Relaxed point defects in CsYSe2 (R-3m)

Each is one defect in a periodic cell, named by the atoms that it adds and removes. Nearby atoms may have rearranged, and its site needn't be the most stable one. Unless it was free, the lattice is the bulk crystal's, which may come from another functional.

One Se vacancy (Cs12Se23Y12, charge +2), loosely relaxed in r2SCAN+rVV10:
47
Lattice="-8.4289 2.4332 -8.3132 -2.1072 -8.5162 -8.3132 -10.5361 1.2166 8.3132" pbc="T T T"
Cs -10.534 -6.08 -16.619
Se -12.565 -4.908 -13.921
Y -10.526 -3.387 -12.639
Se -6.38 -6.113 -10.919
Se -12.58 -2.456 -10.914
Se -8.489 -2.464 -10.915
Cs -4.238 -4.895 -8.319
Cs -16.87 -4.841 -8.333
Cs -12.677 -4.835 -8.252
Cs -10.499 -1.183 -8.306
Cs -6.361 -1.22 -8.319
Cs -8.406 -4.847 -8.245
Se -12.755 -0.062 -5.777
Se -8.413 -7.304 -5.709
Se -14.776 -3.662 -5.703
Se -10.534 -3.629 -5.709
Se -6.306 -3.64 -5.697
Se -19.033 -3.688 -5.63
Se -8.428 0.091 -5.608
Y -10.778 1.08 -4.324
Y -6.094 1.098 -4.324
Y -10.515 -6.067 -4.157
Y -8.425 -2.419 -4.151
Y -14.694 -6.082 -4.135
Y -6.31 -6.083 -4.15
Y -12.681 -2.48 -4.138
Y -16.879 -2.439 -4.141
Y -4.215 -2.432 -4.119
Y -14.813 1.21 -4.139
Se -12.633 -4.866 -2.583
Se -8.415 -4.855 -2.612
Se -14.776 -1.23 -2.593
Se -10.533 -1.167 -2.618
Se -2.099 -1.211 -2.598
Se -6.312 -1.147 -2.602
Se -16.856 2.447 -2.585
Se -12.602 2.414 -2.618
Cs -12.625 0.014 -0.067
Cs -10.52 -3.671 -0.02
Cs -6.358 -3.666 -0.038
Cs -4.169 0.019 0.006
Cs -8.424 -0.039 0.059
Se -12.638 -2.321 2.533
Se -14.654 1.17 2.536
Se -8.453 -2.444 2.607
Se -10.519 1.227 2.593
Y -10.509 -1.169 4.177

One Y vacancy (Cs12Se24Y11, charge -3), relaxed in r2SCAN+rVV10:
47
Lattice="-8.4289 2.4332 -8.3132 -2.1072 -8.5162 -8.3132 -10.5361 1.2166 8.3132" pbc="T T T"
Y -10.537 -3.653 -12.474
Se -10.535 -6.086 -10.896
Se -6.357 -6.084 -10.929
Se -8.442 -2.47 -10.93
Se -12.598 -2.437 -10.906
Cs -16.901 -4.859 -8.403
Cs -4.311 -4.859 -8.315
Cs -6.361 -1.312 -8.316
Cs -14.628 -1.151 -8.293
Cs -10.495 -1.129 -8.318
Cs -12.598 -4.884 -8.231
Cs -8.488 -4.906 -8.224
Se -8.263 -7.378 -5.783
Se -14.775 -3.648 -5.765
Se -10.516 -3.476 -5.783
Se -4.174 -7.31 -5.71
Se -18.962 -3.654 -5.734
Se -6.322 -3.657 -5.692
Se -12.622 0.007 -5.665
Se -8.415 0.031 -5.71
Y -14.663 -6.079 -4.188
Y -12.601 -2.513 -4.162
Y -16.858 -2.439 -4.166
Y -4.212 -2.438 -4.161
Y -10.53 1.216 -4.155
Y -6.322 1.211 -4.16
Y -14.793 1.287 -4.162
Y -6.401 -6.099 -4.133
Y -8.477 -2.504 -4.133
Se -14.767 -1.23 -2.654
Se -10.533 -1.195 -2.559
Se -6.298 -1.181 -2.594
Se -2.105 -1.22 -2.626
Se -12.618 2.418 -2.558
Se -12.804 -4.795 -2.537
Se -8.254 -4.772 -2.501
Se -16.872 2.251 -2.536
Cs -12.582 -7.27 -0.096
Cs -10.546 -3.698 -0.09
Cs -12.762 -0.073 -0.027
Cs -4.115 -0.016 -0.006
Cs -8.417 0.041 0.084
Se -8.433 -2.465 2.549
Se -10.706 1.114 2.489
Se -12.66 -2.478 2.587
Se -14.794 1.215 2.588
Y -10.483 -1.149 4.125

One Y vacancy (Cs12Se24Y11, charge -2, atomic moments summing to 0.6 μB), relaxed in r2SCAN+rVV10:
47
Lattice="-8.4289 2.4332 -8.3132 -2.1072 -8.5162 -8.3132 -10.5361 1.2166 8.3132" pbc="T T T"
Y -10.532 -3.659 -12.474
Se -10.531 -6.085 -10.895
Se -6.359 -6.076 -10.92
Se -8.438 -2.463 -10.921
Se -12.609 -2.442 -10.911
Cs -16.89 -4.864 -8.386
Cs -4.305 -4.863 -8.304
Cs -6.357 -1.298 -8.297
Cs -14.654 -1.161 -8.296
Cs -10.497 -1.145 -8.337
Cs -12.608 -4.877 -8.249
Cs -8.477 -4.903 -8.235
Se -8.273 -7.382 -5.771
Se -14.771 -3.641 -5.75
Se -10.528 -3.487 -5.751
Se -4.173 -7.315 -5.714
Se -18.969 -3.656 -5.74
Se -6.323 -3.656 -5.694
Se -12.605 -0.002 -5.69
Se -8.416 0.023 -5.713
Y -14.699 -6.066 -4.167
Y -6.37 -6.11 -4.154
Y -16.871 -2.443 -4.175
Y -4.212 -2.437 -4.161
Y -6.322 1.219 -4.161
Y -14.761 1.257 -4.181
Y -12.629 -2.481 -4.141
Y -8.458 -2.477 -4.134
Y -10.521 1.217 -4.147
Se -12.797 -4.792 -2.55
Se -14.786 -1.223 -2.632
Se -10.531 -1.199 -2.564
Se -6.3 -1.183 -2.596
Se -2.102 -1.22 -2.625
Se -16.862 2.261 -2.57
Se -12.619 2.414 -2.57
Se -8.284 -4.793 -2.539
Cs -12.591 -7.272 -0.086
Cs -10.552 -3.695 -0.076
Cs -12.737 -0.064 -0.024
Cs -4.121 -0.011 -0.017
Cs -8.41 0.037 0.069
Se -10.677 1.136 2.531
Se -12.661 -2.475 2.586
Se -8.431 -2.46 2.556
Se -14.782 1.217 2.589
Y -10.504 -1.182 4.125

One interstitial Se atom (Cs12Se25Y12, charge -1, atomic moments summing to 0.6 μB), loosely relaxed in r2SCAN+rVV10:
49
Lattice="-8.4289 2.4332 -8.3132 -2.1072 -8.5162 -8.3132 -10.5361 1.2166 8.3132" pbc="T T T"
Y -10.497 -3.633 -12.446
Se -12.628 -2.389 -10.956
Se -10.514 -6.062 -10.862
Se -6.324 -6.066 -10.932
Se -8.396 -2.427 -10.896
Cs -4.055 -5.489 -8.522
Cs -16.838 -4.837 -8.295
Cs -12.624 -4.841 -8.313
Cs -8.306 -4.803 -8.321
Cs -10.546 -1.202 -8.337
Se -4.703 -2.858 -7.07
Se -8.375 -7.333 -5.736
Se -18.963 -3.638 -5.719
Se -14.73 -3.609 -5.73
Se -10.544 -3.585 -5.738
Se -12.609 0.025 -5.713
Se -4.214 -7.325 -5.64
Se -8.469 0.027 -5.648
Se -6.673 -3.805 -5.526
Y -4.219 -2.44 -4.397
Y -14.719 -6.065 -4.182
Y -10.467 -6.045 -4.24
Y -16.832 -2.411 -4.151
Y -12.655 -2.405 -4.16
Y -14.732 1.195 -4.15
Y -6.326 -6.137 -4.071
Y -8.507 -2.382 -4.054
Y -10.53 1.235 -4.104
Y -6.311 1.246 -4.142
Se -12.528 -4.87 -2.7
Se -16.791 2.532 -2.667
Se -14.755 -1.225 -2.599
Se -6.289 -1.211 -2.641
Se -2.098 -1.195 -2.637
Se -8.458 -4.872 -2.534
Se -10.59 -1.183 -2.539
Se -12.647 2.406 -2.545
Cs -17.168 0.391 -0.123
Cs -10.535 -3.63 0.014
Cs -6.289 -3.624 -0.025
Cs -12.651 0.022 0.048
Cs -8.41 0.011 0.002
Cs -4.225 -0.033 -0.024
Cs -18.92 3.634 -0.004
Se -8.381 -2.425 2.589
Se -10.495 1.238 2.578
Se -14.724 1.432 2.637
Se -12.392 -2.501 2.668
Y -10.489 -1.186 4.168

One interstitial Cs atom (Cs13Se24Y12, charge +1), relaxed in r2SCAN+rVV10:
49
Lattice="-8.4289 2.4332 -8.3132 -2.1072 -8.5162 -8.3132 -10.5361 1.2166 8.3132" pbc="T T T"
Y -10.56 -3.691 -12.441
Se -10.578 -6.11 -10.855
Se -6.375 -6.105 -10.944
Se -8.472 -2.469 -10.941
Se -12.657 -2.435 -10.887
Cs -4.276 -5.597 -8.472
Cs -6.965 -0.906 -8.464
Cs -16.857 -4.877 -8.29
Cs -8.41 -4.858 -8.309
Cs -21.001 -4.828 -8.261
Cs -12.59 -4.729 -8.271
Cs -14.804 -1.248 -8.28
Cs -10.667 -1.225 -8.272
Se -4.228 -7.361 -5.654
Se -8.401 -7.284 -5.713
Se -18.995 -3.666 -5.701
Se -14.752 -3.666 -5.704
Se -6.325 -3.65 -5.68
Se -10.509 -3.634 -5.713
Se -12.668 -0.016 -5.688
Se -8.487 0.016 -5.651
Y -14.733 -6.076 -4.157
Y -10.478 -6.049 -4.151
Y -16.884 -2.451 -4.171
Y -12.639 -2.445 -4.156
Y -14.758 1.226 -4.156
Y -6.329 -6.073 -4.143
Y -8.427 -2.448 -4.14
Y -10.568 1.2 -4.133
Y -6.367 1.217 -4.131
Y -4.192 -2.423 -4.01
Se -14.774 -1.23 -2.667
Se -12.601 -4.87 -2.617
Se -8.414 -4.859 -2.57
Se -10.511 -1.261 -2.61
Se -6.33 -1.227 -2.578
Se -16.837 2.474 -2.616
Se -12.672 2.482 -2.612
Se -2.062 -1.19 -2.527
Cs -11.917 0.428 -0.153
Cs -10.548 -3.641 0.022
Cs -4.288 -0.114 0.042
Cs -8.288 -0.025 0.043
Cs -14.671 -1.186 0.575
Se -8.444 -2.43 2.612
Se -12.604 -2.463 2.676
Se -14.757 1.257 2.668
Se -10.47 1.253 2.676
Y -10.52 -1.205 4.161

One interstitial Y atom (Cs12Se24Y13, charge +3), loosely relaxed in r2SCAN+rVV10:
49
Lattice="-8.4289 2.4332 -8.3132 -2.1072 -8.5162 -8.3132 -10.5361 1.2166 8.3132" pbc="T T T"
Y -10.562 -3.772 -12.411
Se -10.596 -6.118 -10.861
Se -6.392 -6.054 -10.853
Se -12.658 -2.511 -10.857
Se -8.439 -2.51 -10.852
Cs -12.664 -4.853 -8.292
Cs -8.484 -4.9 -8.265
Cs -16.817 -4.799 -8.298
Cs -4.26 -4.847 -8.293
Cs -6.325 -1.265 -8.293
Cs -14.753 -1.218 -8.275
Cs -10.528 -1.186 -8.307
Cs -8.448 2.424 -8.3
Se -8.439 -7.301 -5.71
Se -4.203 -7.291 -5.719
Se -18.999 -3.67 -5.682
Se -10.542 -3.658 -5.711
Se -6.357 -3.671 -5.717
Se -14.751 -3.621 -5.693
Se -12.633 0.006 -5.746
Se -8.415 0.005 -5.72
Y -6.338 -6.126 -4.181
Y -16.889 -2.452 -4.158
Y -12.607 -2.382 -4.194
Y -8.475 -2.426 -4.182
Y -14.688 1.223 -4.193
Y -10.536 1.217 -4.213
Y -10.4 -6.004 -4.077
Y -6.439 1.255 -4.098
Y -14.724 -5.705 -3.907
Y -4.548 -2.624 -3.943
Se -2.109 -1.218 -2.873
Se -14.777 -1.231 -2.657
Se -8.365 -4.83 -2.581
Se -10.512 -1.214 -2.637
Se -12.629 2.453 -2.637
Se -12.56 -4.794 -2.526
Se -6.397 -1.19 -2.543
Se -16.754 2.47 -2.525
Cs -12.656 -0.009 -0.489
Cs -10.456 -3.651 0.014
Cs -8.431 -0.027 0.022
Cs -4.186 -0.007 0.007
Se -12.645 -2.593 2.6
Se -8.404 -2.448 2.623
Se -14.889 1.29 2.602
Se -10.387 1.304 2.636
Y -12.635 0.003 2.682
Y -10.196 -1.384 4.409

One interstitial Y atom (Cs12Se24Y13, charge +2, atomic moments summing to 0.7 μB), loosely relaxed in r2SCAN+rVV10:
49
Lattice="-8.4289 2.4332 -8.3132 -2.1072 -8.5162 -8.3132 -10.5361 1.2166 8.3132" pbc="T T T"
Y -10.555 -3.749 -12.415
Se -10.607 -6.109 -10.853
Se -12.661 -2.503 -10.855
Se -6.426 -6.047 -10.835
Se -8.435 -2.533 -10.84
Cs -8.493 -4.908 -8.252
Cs -16.836 -4.814 -8.294
Cs -12.659 -4.841 -8.288
Cs -4.25 -4.85 -8.296
Cs -6.344 -1.271 -8.296
Cs -14.754 -1.218 -8.271
Cs -10.53 -1.182 -8.309
Se -8.417 -7.305 -5.7
Se -4.205 -7.291 -5.713
Se -19 -3.662 -5.689
Se -6.352 -3.676 -5.708
Se -14.757 -3.621 -5.704
Se -10.533 -3.641 -5.704
Se -12.639 0.002 -5.733
Se -8.43 0.004 -5.713
Y -6.334 -6.12 -4.168
Y -16.88 -2.467 -4.151
Y -12.622 -2.412 -4.183
Y -8.462 -2.426 -4.176
Y -14.71 1.222 -4.184
Y -10.537 1.218 -4.199
Y -10.411 -6.007 -4.065
Y -6.432 1.264 -4.094
Y -4.481 -2.603 -3.972
Y -14.754 -5.778 -3.929
Se -2.092 -1.226 -2.863
Se -14.785 -1.236 -2.657
Se -8.359 -4.824 -2.569
Se -10.509 -1.217 -2.635
Se -6.373 -1.197 -2.555
Se -12.635 2.449 -2.624
Se -12.553 -4.798 -2.523
Se -16.779 2.458 -2.537
Cs -12.675 -0.05 -0.513
Cs -10.478 -3.645 0.027
Cs -8.397 -0.043 0.014
Cs -4.173 -0.009 0
Cs -0.022 -0.012 0.003
Se -12.644 -2.545 2.638
Se -8.406 -2.464 2.624
Y -12.588 0.127 2.609
Se -14.945 1.284 2.605
Se -10.282 1.326 2.602
Y -10.269 -1.4 4.382

Se in place of one Cs atom (Cs11Se25Y12, charge +1), relaxed in r2SCAN+rVV10:
48
Lattice="-8.4289 2.4332 -8.3132 -2.1072 -8.5162 -8.3132 -10.5361 1.2166 8.3132" pbc="T T T"
Se -10.524 -5.143 -15.482
Se -12.467 -5.082 -14.086
Y -10.526 -3.582 -12.377
Se -6.401 -6.033 -11.043
Se -8.401 -2.435 -10.958
Se -10.539 -6.103 -10.934
Se -12.65 -2.453 -10.94
Cs -16.932 -4.945 -8.394
Cs -8.43 -4.844 -8.351
Cs -12.658 -4.854 -8.338
Cs -14.731 -1.254 -8.304
Cs -10.448 -1.069 -8.339
Cs -6.42 -1.073 -8.333
Se -8.36 -7.27 -5.775
Se -19.12 -3.865 -5.761
Se -10.545 -3.653 -5.77
Se -14.827 -3.644 -5.755
Se -6.31 -3.672 -5.75
Se -8.435 -0.074 -5.65
Se -12.616 -0.028 -5.72
Y -14.772 -6.097 -4.201
Y -10.589 -6.097 -4.206
Y -12.648 -2.5 -4.204
Y -8.445 -2.494 -4.184
Y -4.177 -2.446 -4.193
Y -14.729 1.263 -4.228
Y -6.43 -5.982 -4.122
Y -16.723 -2.307 -4.103
Y -10.51 1.02 -4.074
Y -6.36 1.015 -4.076
Se -12.67 -4.908 -2.652
Se -2.094 -1.205 -2.666
Se -16.849 2.439 -2.692
Se -12.576 2.474 -2.714
Se -8.454 -4.899 -2.602
Se -10.555 -1.334 -2.567
Se -6.312 -1.334 -2.569
Se -14.716 -1.169 -2.604
Cs -14.76 -3.692 -0.077
Cs -4.106 0.005 -0.097
Cs -10.564 -3.732 -0.031
Cs -12.659 0.005 -0.006
Cs -8.41 -0.022 -0.006
Se -10.552 1.211 2.534
Se -12.641 -2.497 2.58
Se -8.425 -2.451 2.557
Se -14.79 1.185 2.58
Y -10.533 -1.186 4.12

Se in place of one Cs atom (Cs11Se25Y12, charge -1), relaxed in r2SCAN+rVV10:
48
Lattice="-8.4289 2.4332 -8.3132 -2.1072 -8.5162 -8.3132 -10.5361 1.2166 8.3132" pbc="T T T"
Y -10.654 -3.649 -12.415
Se -6.36 -6.073 -10.978
Se -8.44 -2.47 -10.97
Se -10.562 -6.099 -10.859
Se -12.683 -2.404 -10.868
Cs -16.897 -4.877 -8.35
Cs -12.69 -4.862 -8.323
Cs -8.373 -4.837 -8.338
Cs -14.779 -1.237 -8.313
Cs -10.423 -1.049 -8.328
Se -20.165 -4.295 -7.803
Se -8.417 -7.311 -5.775
Se -10.54 -3.637 -5.777
Se -19.139 -3.753 -5.706
Se -14.794 -3.646 -5.749
Se -6.312 -3.649 -5.748
Se -12.66 -0.011 -5.735
Se -4.275 -7.324 -5.597
Se -8.475 -0.036 -5.604
Y -14.759 -6.096 -4.197
Y -10.562 -6.101 -4.207
Y -6.362 -6.084 -4.157
Y -12.652 -2.461 -4.189
Y -8.448 -2.469 -4.164
Y -16.807 -2.401 -4.156
Y -4.219 -2.439 -4.176
Y -14.775 1.223 -4.186
Y -6.38 1.11 -4.098
Y -10.57 1.198 -4.124
Se -12.651 -4.889 -2.717
Se -2.098 -1.21 -2.67
Se -16.88 2.433 -2.715
Se -8.466 -4.888 -2.624
Se -10.587 -1.25 -2.601
Se -6.318 -1.268 -2.556
Se -14.786 -1.241 -2.6
Se -12.701 2.408 -2.589
Cs -14.58 -3.937 -0.006
Cs -10.535 -3.644 -0.036
Cs -12.736 -0.057 -0.002
Cs -8.447 -0.043 -0.011
Cs -4.014 0.013 -0.012
Cs -17.018 0.271 -0.009
Se -10.572 1.193 2.524
Se -12.675 -2.478 2.602
Se -8.44 -2.47 2.568
Se -14.806 1.207 2.602
Y -10.55 -1.221 4.12

Se in place of one Cs atom (Cs11Se25Y12, charge -3), relaxed in r2SCAN+rVV10:
48
Lattice="-8.4289 2.4332 -8.3132 -2.1072 -8.5162 -8.3132 -10.5361 1.2166 8.3132" pbc="T T T"
Se -12.65 -4.877 -13.757
Y -10.536 -3.651 -12.358
Se -6.242 -6.107 -10.889
Se -8.41 -2.352 -10.888
Se -12.624 -2.345 -10.837
Se -10.54 -6.084 -10.744
Cs -3.988 -5.26 -8.315
Cs -17.378 -4.871 -8.316
Cs -12.704 -4.762 -8.314
Cs -8.311 -4.799 -8.322
Cs -10.277 -0.768 -8.313
Se -8.318 -7.298 -5.804
Se -14.839 -3.624 -5.793
Se -10.478 -3.556 -5.801
Se -6.317 -3.648 -5.724
Se -12.602 0.025 -5.729
Se -18.981 -3.66 -5.462
Se -8.441 0 -5.443
Y -14.748 -6.086 -4.274
Y -10.522 -6.077 -4.302
Y -12.662 -2.426 -4.218
Y -4.207 -2.429 -4.204
Y -14.755 1.197 -4.219
Y -6.317 -6.065 -4.099
Y -16.866 -2.439 -4.113
Y -8.411 -2.438 -4.101
Y -10.552 1.208 -4.016
Y -6.323 1.217 -4.044
Se -12.632 -4.865 -2.876
Se -2.092 -1.208 -2.855
Se -8.471 -4.891 -2.591
Se -14.756 -1.219 -2.593
Se -10.595 -1.312 -2.515
Se -6.234 -1.245 -2.524
Se -12.755 2.43 -2.513
Se -12.642 -7.298 -0.002
Cs -10.797 -4.097 -0.004
Cs -6.322 -3.65 -0.002
Cs -12.762 -0.07 0.004
Cs -8.369 -0.106 -0.003
Cs -3.694 0.004 -0.001
Cs -17.084 0.396 -0.002
Se -10.534 1.216 2.423
Se -8.449 -2.523 2.521
Se -12.662 -2.514 2.571
Se -14.829 1.239 2.571
Y -10.537 -1.214 4.041
Se -8.421 0.009 5.44

Se in place of one Cs atom (Cs11Se25Y12, charge -2, atomic moments summing to 0.6 μB), relaxed in r2SCAN+rVV10:
48
Lattice="-8.4289 2.4332 -8.3132 -2.1072 -8.5162 -8.3132 -10.5361 1.2166 8.3132" pbc="T T T"
Se -12.643 -4.882 -13.821
Y -10.537 -3.652 -12.38
Se -6.261 -6.102 -10.897
Se -12.626 -2.363 -10.856
Se -8.416 -2.371 -10.898
Se -10.539 -6.084 -10.782
Cs -17.264 -4.865 -8.316
Cs -12.689 -4.786 -8.315
Cs -8.34 -4.815 -8.322
Cs -10.336 -0.864 -8.314
Cs -6.501 -0.909 -8.315
Se -8.338 -7.303 -5.785
Se -14.822 -3.631 -5.775
Se -10.493 -3.571 -5.784
Se -6.312 -3.645 -5.731
Se -12.611 0.019 -5.713
Se -18.982 -3.66 -5.526
Se -8.441 0.007 -5.507
Y -14.748 -6.084 -4.252
Y -10.522 -6.076 -4.281
Y -12.662 -2.433 -4.203
Y -4.207 -2.43 -4.197
Y -14.76 1.201 -4.202
Y -6.312 -6.068 -4.116
Y -16.865 -2.438 -4.121
Y -8.411 -2.433 -4.115
Y -6.324 1.217 -4.066
Y -10.551 1.208 -4.037
Se -12.632 -4.873 -2.811
Se -2.091 -1.206 -2.792
Se -8.461 -4.886 -2.605
Se -14.761 -1.222 -2.586
Se -10.58 -1.296 -2.533
Se -6.251 -1.237 -2.543
Se -12.734 2.436 -2.532
Cs -14.572 -3.958 -0.003
Cs -10.736 -4.003 -0.004
Cs -6.322 -3.65 -0.002
Cs -12.733 -0.053 0.004
Cs -8.384 -0.081 -0.003
Cs -3.809 -0.002 -0.001
Se -8.447 -2.504 2.539
Se -10.534 1.217 2.464
Se -12.656 -2.496 2.579
Se -14.812 1.234 2.58
Y -10.536 -1.214 4.063
Se -8.429 0.014 5.503
Se -10.536 1.217 8.311

Se in place of one Y atom (Cs12Se25Y11, charge -1), relaxed in r2SCAN+rVV10:
48
Lattice="-8.4289 2.4332 -8.3132 -2.1072 -8.5162 -8.3132 -10.5361 1.2166 8.3132" pbc="T T T"
Y -10.518 -3.648 -12.475
Se -10.548 -6.076 -10.91
Se -6.438 -6.071 -10.896
Se -12.649 -2.447 -10.935
Se -8.413 -2.399 -10.909
Cs -16.846 -4.876 -8.348
Cs -12.656 -4.855 -8.297
Cs -10.526 -1.317 -8.294
Cs -8.503 -4.899 -8.227
Cs -4.471 -4.743 -8.212
Se -7.976 -7.527 -5.994
Se -4.099 -7.319 -5.732
Se -18.948 -3.657 -5.719
Se -14.777 -3.638 -5.706
Se -6.368 -3.594 -5.676
Se -12.584 -0.125 -5.713
Se -8.437 -0.044 -5.728
Se -10.605 -3.777 -5.568
Y -6.315 -6.152 -4.261
Y -14.685 1.263 -4.292
Se -10.549 -6.071 -4.196
Y -4.209 -2.436 -4.16
Y -10.519 1.185 -4.171
Y -6.34 1.212 -4.158
Y -14.758 -6.006 -4.052
Y -8.468 -2.472 -4.113
Y -16.864 -2.413 -4.146
Y -12.719 -2.48 -4.019
Se -8.501 -4.993 -2.722
Se -2.055 -1.268 -2.647
Se -6.326 -1.229 -2.587
Se -14.808 -1.098 -2.599
Se -12.61 2.417 -2.618
Se -10.524 -1.21 -2.545
Se -13.083 -4.648 -2.319
Cs -12.566 -7.275 -0.085
Cs -10.568 -3.728 -0.076
Cs -3.951 -0.13 -0.105
Cs -6.363 -3.67 -0.028
Cs -12.596 0.015 0.021
Cs -16.863 0.099 -0.028
Cs -8.388 0.076 0.07
Se -8.441 -2.45 2.541
Se -12.626 -2.421 2.581
Se -14.737 1.229 2.618
Se -10.456 1.354 2.712
Y -10.483 -1.181 4.12
Se -8.362 0.113 5.561

Se in place of one Y atom (Cs12Se25Y11, charge -3), relaxed in r2SCAN+rVV10:
48
Lattice="-8.4289 2.4332 -8.3132 -2.1072 -8.5162 -8.3132 -10.5361 1.2166 8.3132" pbc="T T T"
Y -10.536 -3.604 -12.476
Se -8.446 -2.411 -10.97
Se -10.547 -6.044 -10.894
Se -6.372 -6.046 -10.934
Se -12.598 -2.389 -10.904
Cs -16.934 -4.817 -8.431
Cs -10.455 -1.079 -8.354
Cs -2.198 -8.368 -8.298
Cs -8.499 -4.781 -8.308
Cs -4.335 -4.85 -8.304
Cs -12.613 -4.813 -8.247
Cs -6.36 -1.45 -8.188
Se -8.069 -7.283 -6.02
Se -14.788 -3.602 -5.776
Se -10.508 -3.446 -5.792
Se -4.218 -7.26 -5.658
Se -18.983 -3.621 -5.75
Se -12.601 0.033 -5.679
Se -8.424 0.064 -5.706
Se -6.33 -3.65 -5.645
Y -14.71 -6.031 -4.211
Y -12.596 -2.507 -4.172
Y -16.882 -2.409 -4.184
Y -4.214 -2.394 -4.164
Y -14.758 1.244 -4.171
Y -6.338 1.251 -4.162
Y -6.416 -6.055 -4.077
Y -8.481 -2.458 -4.125
Y -10.533 1.244 -4.141
Se -14.781 -1.225 -2.662
Se -2.101 -1.175 -2.68
Se -10.547 -1.169 -2.559
Se -6.303 -1.13 -2.594
Se -12.621 2.434 -2.557
Se -12.821 -4.78 -2.548
Se -8.217 -4.657 -2.444
Se -17.134 2.048 -2.165
Cs -10.567 -3.666 -0.096
Cs -12.819 -0.068 -0.067
Cs -4.041 -0.044 -0.094
Cs -6.178 -3.525 0.04
Cs -8.443 0.087 0.095
Se -10.861 1.173 2.385
Se -8.438 -2.456 2.54
Se -12.663 -2.43 2.578
Se -14.834 1.249 2.574
Y -10.459 -1.048 4.058
Se -7.774 1.051 4.269

Se in place of one Y atom (Cs12Se25Y11, charge -2, atomic moments summing to 0.6 μB), loosely relaxed in r2SCAN+rVV10:
48
Lattice="-8.4289 2.4332 -8.3132 -2.1072 -8.5162 -8.3132 -10.5361 1.2166 8.3132" pbc="T T T"
Y -10.533 -3.631 -12.47
Se -10.556 -6.053 -10.884
Se -6.373 -6.056 -10.911
Se -12.569 -2.379 -10.882
Se -8.442 -2.414 -10.939
Cs -16.896 -4.802 -8.358
Cs -8.496 -4.771 -8.294
Cs -4.327 -4.826 -8.307
Cs -14.639 -1.138 -8.284
Cs -10.484 -1.092 -8.305
Cs -12.622 -4.835 -8.243
Cs -6.357 -1.34 -8.21
Se -8.05 -7.267 -5.954
Se -10.525 -3.465 -5.774
Se -4.215 -7.26 -5.678
Se -18.978 -3.629 -5.728
Se -14.775 -3.621 -5.74
Se -6.314 -3.617 -5.665
Se -12.645 0.042 -5.67
Se -8.437 0.063 -5.689
Y -12.601 -2.493 -4.157
Y -16.87 -2.425 -4.164
Y -4.209 -2.384 -4.158
Y -14.812 1.25 -4.195
Y -6.342 1.242 -4.151
Y -14.707 -6.021 -4.144
Y -8.487 -2.469 -4.132
Y -10.559 1.253 -4.136
Y -6.319 -5.993 -4.047
Se -14.787 -1.189 -2.651
Se -10.545 -1.164 -2.559
Se -6.303 -1.153 -2.592
Se -2.08 -1.197 -2.648
Se -12.687 2.462 -2.579
Se -12.809 -4.778 -2.534
Se -8.252 -4.733 -2.494
Se -17.02 2.16 -2.321
Cs -10.563 -3.685 -0.096
Cs -12.774 -0.038 -0.063
Cs -4.056 -0.046 -0.089
Cs -12.686 -7.182 0.007
Cs -8.414 0.047 0.059
Se -8.453 -2.482 2.54
Se -10.774 1.14 2.463
Se -12.672 -2.449 2.573
Se -14.789 1.258 2.596
Se -7.978 1.125 3.917
Y -10.528 -1.178 4.07

Cs in place of one Se atom (Cs13Se23Y12, charge +3), relaxed in r2SCAN+rVV10:
48
Lattice="-8.4289 2.4332 -8.3132 -2.1072 -8.5162 -8.3132 -10.5361 1.2166 8.3132" pbc="T T T"
Se -12.529 -4.924 -13.92
Y -10.518 -3.241 -12.807
Se -6.452 -6.144 -10.932
Se -12.534 -2.499 -10.949
Se -8.549 -2.512 -10.933
Cs -10.55 -6.086 -10.79
Cs -16.853 -4.842 -8.362
Cs -4.246 -4.896 -8.342
Cs -10.501 -1.192 -8.329
Cs -6.364 -1.229 -8.342
Cs -8.26 -4.765 -8.077
Cs -12.824 -4.745 -8.085
Se -12.884 -0.138 -5.855
Se -8.4 -7.319 -5.704
Se -14.823 -3.661 -5.654
Se -10.539 -3.614 -5.702
Se -6.26 -3.616 -5.655
Se -19.059 -3.705 -5.624
Se -8.421 0.128 -5.606
Y -10.908 1.003 -4.505
Y -5.96 1.028 -4.49
Y -10.501 -6.062 -4.163
Y -6.296 -6.089 -4.159
Y -8.421 -2.407 -4.159
Y -14.679 -6.085 -4.12
Y -16.902 -2.457 -4.11
Y -12.704 -2.494 -4.127
Y -4.193 -2.419 -4.106
Y -14.833 1.197 -4.129
Se -10.512 -1.101 -2.668
Se -12.531 2.398 -2.668
Se -12.624 -4.866 -2.581
Se -8.401 -4.85 -2.635
Se -14.783 -1.234 -2.584
Se -2.095 -1.21 -2.591
Se -6.325 -1.089 -2.633
Se -16.848 2.45 -2.581
Cs -6.392 -3.689 -0.09
Cs -12.578 0.041 -0.144
Cs -12.634 -7.295 -0.015
Cs -10.512 -3.659 -0.05
Cs -4.177 0.019 -0.017
Cs -8.416 -0.215 0.226
Se -12.627 -2.187 2.458
Se -14.531 1.109 2.46
Se -10.506 1.235 2.608
Se -8.473 -2.491 2.658
Y -10.501 -1.152 4.191
